Relaxed structures: P42/mnm MgF2(101) on Fdd2 PtF4(110)

3 cells of MgF2(101) on 2 of PtF4(110), with [10-1] along [001]; the film is strained by +0.7% and −3.2% in the plane and +1.2% along its normal. The learned potential PET-MAD placed the film on the substrate, for up to three pairs of terminations. DFT then relaxed up to 6 Å on each side of the interface, with the rest of the substrate held and the rest of the film rigid, and the same atoms of each slab alone.

The interface (192 F, 48 Mg and 24 Pt atoms), relaxed in r2SCAN+rVV10:
264
Lattice="5.5336 0 0 0 13.318 0 0 0 56" pbc="T T F"
F 4.124 5.756 7.619
F 4.124 12.415 7.619
F 3.239 2.821 7.685
F 3.239 9.48 7.685
F 2.69 0.705 9.233
F 2.69 7.364 9.233
F 5.425 0.717 9.298
F 5.425 7.376 9.298
Pt 2.769 2.653 9.455
Pt 4.165 5.995 9.475
Pt 2.769 9.312 9.455
Pt 4.165 12.655 9.475
F 2.699 4.604 9.657
F 5.442 4.63 9.667
F 2.699 11.263 9.657
F 5.442 11.289 9.667
F 3.844 2.447 10.997
F 1.382 2.502 11.002
F 3.844 9.106 10.997
F 1.382 9.161 11.002
F 4.096 6.281 11.487
F 4.096 12.94 11.487
F 1.272 6.308 11.56
F 1.272 12.967 11.56
F 5.444 4.179 12.644
F 5.444 10.838 12.644
F 2.651 4.175 12.707
F 2.651 10.834 12.707
Pt 1.387 2.809 12.926
Pt 5.514 6.125 12.909
Pt 1.387 9.468 12.926
Pt 5.514 12.784 12.909
F 5.441 1.418 13.135
F 5.441 8.077 13.135
F 2.66 1.461 13.214
F 2.66 8.12 13.214
F 1.246 5.939 14.298
F 4.031 5.945 14.307
F 1.246 12.598 14.298
F 4.031 12.604 14.307
F 1.265 3.153 14.863
F 4.013 3.159 14.871
F 1.265 9.812 14.863
F 4.013 9.818 14.871
F 2.648 0.995 15.99
F 5.396 0.986 15.985
F 5.396 7.645 15.985
F 2.648 7.654 15.99
Pt 2.737 2.948 16.248
Pt 4.121 6.277 16.248
Pt 2.737 9.607 16.248
Pt 4.121 12.936 16.248
F 2.648 4.901 16.506
F 5.396 4.91 16.512
F 2.648 11.56 16.506
F 5.396 11.569 16.512
F 1.265 2.743 17.634
F 4.013 2.737 17.625
F 1.265 9.402 17.634
F 4.013 9.396 17.625
F 1.246 6.616 18.198
F 4.031 6.61 18.19
F 1.246 13.275 18.198
F 4.031 13.269 18.19
F 2.629 4.443 19.312
F 5.415 4.452 19.317
F 2.629 11.102 19.312
F 5.415 11.111 19.317
Pt 1.354 3.075 19.575
Pt 5.504 6.405 19.575
Pt 1.354 9.734 19.575
Pt 5.504 13.064 19.575
F 2.629 1.707 19.839
F 5.415 1.698 19.834
F 2.629 8.366 19.839
F 5.415 8.357 19.834
F 1.246 6.193 20.952
F 4.031 6.199 20.961
F 1.246 12.852 20.952
F 4.031 12.858 20.961
F 1.265 3.408 21.517
F 4.013 3.413 21.526
F 1.265 10.067 21.517
F 4.013 10.072 21.526
F 5.378 1.269 22.632
F 2.66 7.933 22.635
F 5.397 7.911 22.613
F 2.652 1.293 22.673
Pt 2.734 3.251 22.907
Pt 4.124 6.563 22.899
Pt 2.733 9.877 22.872
Pt 4.121 13.215 22.885
F 5.366 5.182 23.148
F 2.647 11.834 23.064
F 5.41 11.877 23.132
F 2.655 5.197 23.163
F 1.264 9.608 24.227
F 4.043 9.708 24.202
F 3.984 3.06 24.296
F 1.223 3.209 24.272
F 4.008 0.194 24.833
F 1.156 6.792 24.828
F 4.01 6.957 24.851
F 1.05 0.619 24.985
F 2.618 11.594 25.645
F 5.451 11.527 25.877
F 2.488 4.679 26.102
F 5.242 4.876 26.131
Pt 1.431 10.22 26.089
Pt 1.133 3.393 26.245
Pt 5.445 6.852 26.249
Pt 5.338 0.123 26.315
F 5.515 8.805 26.412
F 2.741 8.903 26.362
F 2.438 2.075 26.549
F 5.114 2.067 26.541
F 1.251 6.642 27.584
F 4.064 12.691 27.613
F 4.248 7.014 27.828
F 1.637 10.997 27.837
F 0.851 0.32 27.956
F 0.95 3.41 28.174
F 5.059 9.751 28.817
F 2.821 5.042 28.889
F 3.147 1.145 29.063
F 2.201 8.686 29.081
Mg 1.376 1.764 29.447
Mg 1.671 6.509 29.492
Mg 4.07 8.318 29.464
Mg 1.16 10.307 29.595
Mg 3.91 12.753 29.554
Mg 3.853 3.829 29.789
F 0.053 11.93 30.227
F 5.408 2.808 30.294
F 0.167 7.417 30.305
F 2.757 11.397 30.274
F 3.145 6.998 30.575
F 2.513 2.858 30.655
F 1.363 0.722 31.189
F 1.396 5.216 31.257
F 4.151 9.236 31.328
F 4.109 0.312 31.355
F 4.229 4.785 31.408
F 1.302 9.668 31.45
Mg 0.24 3.845 32.117
Mg 0.126 8.279 32.147
Mg 2.94 10.523 32.119
Mg 0.179 12.73 32.08
Mg 2.891 1.606 32.168
Mg 2.93 6.05 32.212
F 4.486 2.547 32.916
F 4.523 11.421 32.92
F 1.769 11.887 32.903
F 1.687 2.886 33.021
F 4.483 6.992 32.992
F 1.707 7.375 32.957
F 0.252 0.331 33.878
F 3.011 0.729 33.934
F 0.264 4.775 33.894
F 3.014 5.146 33.939
F 0.225 9.186 33.939
F 2.993 9.632 33.914
Mg 4.573 1.633 34.722
Mg 1.806 3.853 34.721
Mg 4.573 6.073 34.722
Mg 1.806 8.293 34.721
Mg 4.573 10.512 34.722
Mg 1.806 12.732 34.721
F 0.626 2.524 35.507
F 3.398 2.964 35.507
F 0.626 6.964 35.507
F 3.398 7.403 35.507
F 0.626 11.403 35.507
F 3.398 11.843 35.507
F 1.894 0.303 36.493
F 4.666 0.742 36.494
F 1.894 4.742 36.493
F 4.666 5.182 36.494
F 1.894 9.181 36.493
F 4.666 9.621 36.494
Mg 0.719 1.633 37.279
Mg 3.485 3.853 37.278
Mg 0.719 6.073 37.279
Mg 3.485 8.293 37.278
Mg 0.719 10.512 37.279
Mg 3.485 12.732 37.278
F 2.305 2.524 38.063
F 5.077 2.964 38.064
F 2.305 6.964 38.063
F 5.077 7.403 38.064
F 2.305 11.403 38.063
F 5.077 11.843 38.064
F 3.573 0.303 39.049
F 3.573 4.742 39.049
F 3.573 9.181 39.049
F 0.811 0.742 39.051
F 0.811 5.182 39.051
F 0.811 9.621 39.051
Mg 2.397 1.633 39.835
Mg 5.163 3.853 39.834
Mg 2.397 6.073 39.835
Mg 5.163 8.293 39.834
Mg 2.397 10.512 39.835
Mg 5.163 12.732 39.834
F 3.984 2.524 40.62
F 1.222 2.964 40.62
F 3.984 6.964 40.62
F 1.222 7.403 40.62
F 3.984 11.403 40.62
F 1.222 11.843 40.62
F 5.252 0.303 41.606
F 2.49 0.742 41.607
F 5.252 4.742 41.606
F 2.49 5.182 41.607
F 5.252 9.181 41.606
F 2.49 9.621 41.607
Mg 4.076 1.633 42.392
Mg 1.309 3.853 42.391
Mg 4.076 6.073 42.392
Mg 1.309 8.293 42.391
Mg 4.076 10.512 42.392
Mg 1.309 12.732 42.391
F 0.129 2.524 43.177
F 2.901 2.964 43.177
F 0.129 6.964 43.177
F 2.901 7.403 43.177
F 0.129 11.403 43.177
F 2.901 11.843 43.177
F 1.378 0.304 44.167
F 4.141 0.745 44.169
F 1.378 4.744 44.167
F 4.141 5.184 44.169
F 1.378 9.183 44.167
F 4.141 9.623 44.169
Mg 0.19 1.612 44.959
Mg 2.957 3.873 44.96
Mg 0.19 6.051 44.959
Mg 2.957 8.313 44.96
Mg 0.19 10.491 44.959
Mg 2.957 12.752 44.96
F 1.773 2.524 45.697
F 4.542 2.961 45.698
F 1.773 6.963 45.697
F 4.542 7.401 45.698
F 1.773 11.403 45.697
F 4.542 11.84 45.698
F 3.027 0.29 46.797
F 0.26 0.755 46.797
F 3.027 4.729 46.797
F 0.26 5.194 46.797
F 3.027 9.169 46.797
F 0.26 9.634 46.797
Mg 1.882 1.762 47.497
Mg 4.651 3.722 47.496
Mg 1.882 6.201 47.497
Mg 4.651 8.161 47.496
Mg 1.882 10.64 47.497
Mg 4.651 12.6 47.496
F 3.422 2.509 48.309
F 0.658 2.981 48.309
F 3.422 6.948 48.309
F 0.658 7.42 48.309
F 3.422 11.388 48.309
F 0.658 11.859 48.309

The strained slab of P42/mnm MgF2(101) alone (96 F and 48 Mg atoms), relaxed in r2SCAN+rVV10:
144
Lattice="5.5336 0 0 0 13.318 0 0 0 33.6" pbc="T T F"
F 2.392 5.185 7.049
F 5.157 5.665 7.05
F 2.39 9.623 7.049
F 5.156 10.105 7.05
F 2.39 0.743 7.05
F 5.156 1.226 7.05
Mg 3.937 0.004 7.851
Mg 1.17 1.965 7.851
Mg 3.937 4.443 7.85
Mg 1.17 6.405 7.85
Mg 3.936 8.883 7.85
Mg 1.17 10.844 7.85
F 2.8 2.969 8.555
F 0.03 3.437 8.557
F 2.799 7.408 8.556
F 0.03 7.877 8.556
F 2.798 11.849 8.556
F 0.032 12.318 8.556
F 4.056 0.764 9.65
F 1.289 1.206 9.65
F 4.056 5.203 9.65
F 1.288 5.646 9.65
F 4.055 9.642 9.65
F 1.288 10.085 9.65
Mg 2.874 2.116 10.39
Mg 0.106 4.293 10.389
Mg 2.873 6.555 10.39
Mg 0.106 8.732 10.389
Mg 2.873 10.994 10.39
Mg 0.106 13.171 10.39
F 4.452 2.983 11.185
F 1.685 3.424 11.185
F 4.452 7.422 11.185
F 1.685 7.863 11.185
F 4.452 11.862 11.185
F 1.685 12.303 11.185
F 0.166 0.76 12.174
F 2.932 1.209 12.175
F 0.166 5.199 12.174
F 2.932 5.649 12.175
F 0.166 9.638 12.174
F 2.932 10.088 12.175
Mg 4.513 2.094 12.968
Mg 1.746 4.314 12.967
Mg 4.513 6.533 12.968
Mg 1.746 8.753 12.967
Mg 4.513 10.972 12.968
Mg 1.746 13.192 12.967
F 0.566 2.985 13.753
F 3.338 3.424 13.753
F 0.566 7.424 13.753
F 3.338 7.864 13.753
F 0.566 11.863 13.753
F 3.338 12.303 13.753
F 1.834 0.763 14.739
F 4.606 1.203 14.74
F 1.834 5.202 14.739
F 4.606 5.642 14.74
F 1.834 9.642 14.739
F 4.606 10.081 14.74
Mg 0.659 2.094 15.525
Mg 3.425 4.314 15.524
Mg 0.659 6.533 15.525
Mg 3.425 8.753 15.524
Mg 0.659 10.972 15.525
Mg 3.425 13.192 15.524
F 2.245 2.985 16.31
F 5.017 3.424 16.31
F 2.245 7.424 16.31
F 5.017 7.864 16.31
F 2.245 11.863 16.31
F 5.017 12.303 16.31
F 3.513 0.763 17.296
F 0.751 1.203 17.297
F 3.513 5.202 17.296
F 0.751 5.642 17.297
F 3.513 9.642 17.296
F 0.751 10.081 17.297
Mg 2.337 2.094 18.081
Mg 5.104 4.314 18.08
Mg 2.337 6.533 18.081
Mg 5.104 8.753 18.08
Mg 2.337 10.972 18.081
Mg 5.104 13.192 18.08
F 3.924 2.985 18.866
F 1.162 3.424 18.867
F 3.924 7.424 18.866
F 1.162 7.864 18.867
F 3.924 11.863 18.866
F 1.162 12.303 18.867
F 5.191 0.763 19.852
F 2.43 1.203 19.853
F 5.191 5.202 19.852
F 2.43 5.642 19.853
F 5.191 9.642 19.852
F 2.43 10.081 19.853
Mg 4.016 2.094 20.638
Mg 1.249 4.314 20.637
Mg 4.016 6.533 20.638
Mg 1.249 8.753 20.637
Mg 4.016 10.972 20.638
Mg 1.249 13.192 20.637
F 0.069 2.985 21.423
F 2.841 3.424 21.423
F 0.069 7.424 21.423
F 2.841 7.864 21.423
F 0.069 11.863 21.423
F 2.841 12.303 21.423
F 1.318 0.765 22.413
F 4.081 1.205 22.415
F 1.318 5.204 22.413
F 4.081 5.644 22.415
F 1.318 9.643 22.413
F 4.081 10.084 22.415
Mg 0.13 2.072 23.205
Mg 2.897 4.334 23.206
Mg 0.13 6.511 23.205
Mg 2.897 8.773 23.206
Mg 0.13 10.951 23.205
Mg 2.897 13.212 23.206
F 1.713 2.984 23.943
F 4.482 3.421 23.944
F 1.713 7.423 23.943
F 4.482 7.861 23.944
F 1.713 11.863 23.943
F 4.482 12.3 23.944
F 2.967 0.75 25.043
F 0.2 1.215 25.043
F 2.967 5.19 25.043
F 0.2 5.655 25.043
F 2.967 9.629 25.043
F 0.2 10.094 25.043
Mg 1.822 2.222 25.743
Mg 4.591 4.182 25.742
Mg 1.822 6.661 25.743
Mg 4.591 8.621 25.742
Mg 1.822 11.101 25.743
Mg 4.591 13.06 25.742
F 3.362 2.969 26.556
F 0.598 3.441 26.555
F 3.362 7.409 26.556
F 0.598 7.88 26.555
F 3.362 11.848 26.556
F 0.598 12.319 26.555
